Relaxed surfaces of ZrS (P4/nmm)

Miller indices refer to the conventional cell with roughly a = 3.6 Å, c = 5.6 Å. A slab's termination, or an adsorbate's site, needn't be the most stable one. Unless it was free, the lattice is the bulk crystal's, which may come from another functional.

A (001) slab (16 S and 16 Zr atoms), relaxed in HSE06+D4 with the first 16 atoms held:
32
Lattice="7.2037 0 0 0 7.2037 0 0 0 23.8437" pbc="T T F"
S 2.701 2.701 6.213
S 6.303 2.701 6.213
S 2.701 6.303 6.213
S 6.303 6.303 6.213
Zr 0.9 0.9 6.933
Zr 4.502 0.9 6.933
Zr 0.9 4.502 6.933
Zr 4.502 4.502 6.933
Zr 2.701 2.701 8.932
Zr 6.303 2.701 8.932
Zr 2.701 6.303 8.932
Zr 6.303 6.303 8.932
S 0.9 0.9 9.527
S 4.502 0.9 9.527
S 0.9 4.502 9.527
S 4.502 4.502 9.527
S 2.701 2.701 11.753
S 6.303 2.701 11.753
S 2.701 6.303 11.753
S 6.303 6.303 11.753
Zr 0.9 0.9 12.263
Zr 4.502 0.9 12.263
Zr 0.9 4.502 12.263
Zr 4.502 4.502 12.263
Zr 2.701 2.701 14.291
Zr 6.303 2.701 14.291
Zr 2.701 6.303 14.291
Zr 6.303 6.303 14.291
S 0.9 0.9 14.942
S 4.502 0.9 14.942
S 0.9 4.502 14.942
S 4.502 4.502 14.942

A (001) slab with H added as an adsorbate (1 H, 16 S and 16 Zr atoms), relaxed in HSE06+D4 with the first 16 atoms held:
33
Lattice="7.2037 0 0 0 7.2037 0 0 0 23.8437" pbc="T T F"
S 2.701 2.701 6.213
S 6.303 2.701 6.213
S 2.701 6.303 6.213
S 6.303 6.303 6.213
Zr 0.9 0.9 6.933
Zr 4.502 0.9 6.933
Zr 0.9 4.502 6.933
Zr 4.502 4.502 6.933
Zr 2.701 2.701 8.932
Zr 6.303 2.701 8.932
Zr 2.701 6.303 8.932
Zr 6.303 6.303 8.932
S 0.9 0.9 9.527
S 4.502 0.9 9.527
S 0.9 4.502 9.527
S 4.502 4.502 9.527
S 2.701 2.701 11.728
S 6.303 2.701 11.764
S 2.701 6.303 11.764
S 6.303 6.303 11.76
Zr 0.928 0.928 12.266
Zr 4.475 0.928 12.266
Zr 0.928 4.475 12.266
Zr 4.475 4.475 12.266
Zr 6.303 2.701 14.303
Zr 2.701 6.303 14.303
Zr 6.303 6.303 14.289
Zr 2.701 2.701 14.517
S 0.876 0.876 14.92
S 4.527 0.876 14.92
S 0.876 4.527 14.92
S 4.527 4.527 14.92
H 2.701 2.701 16.365
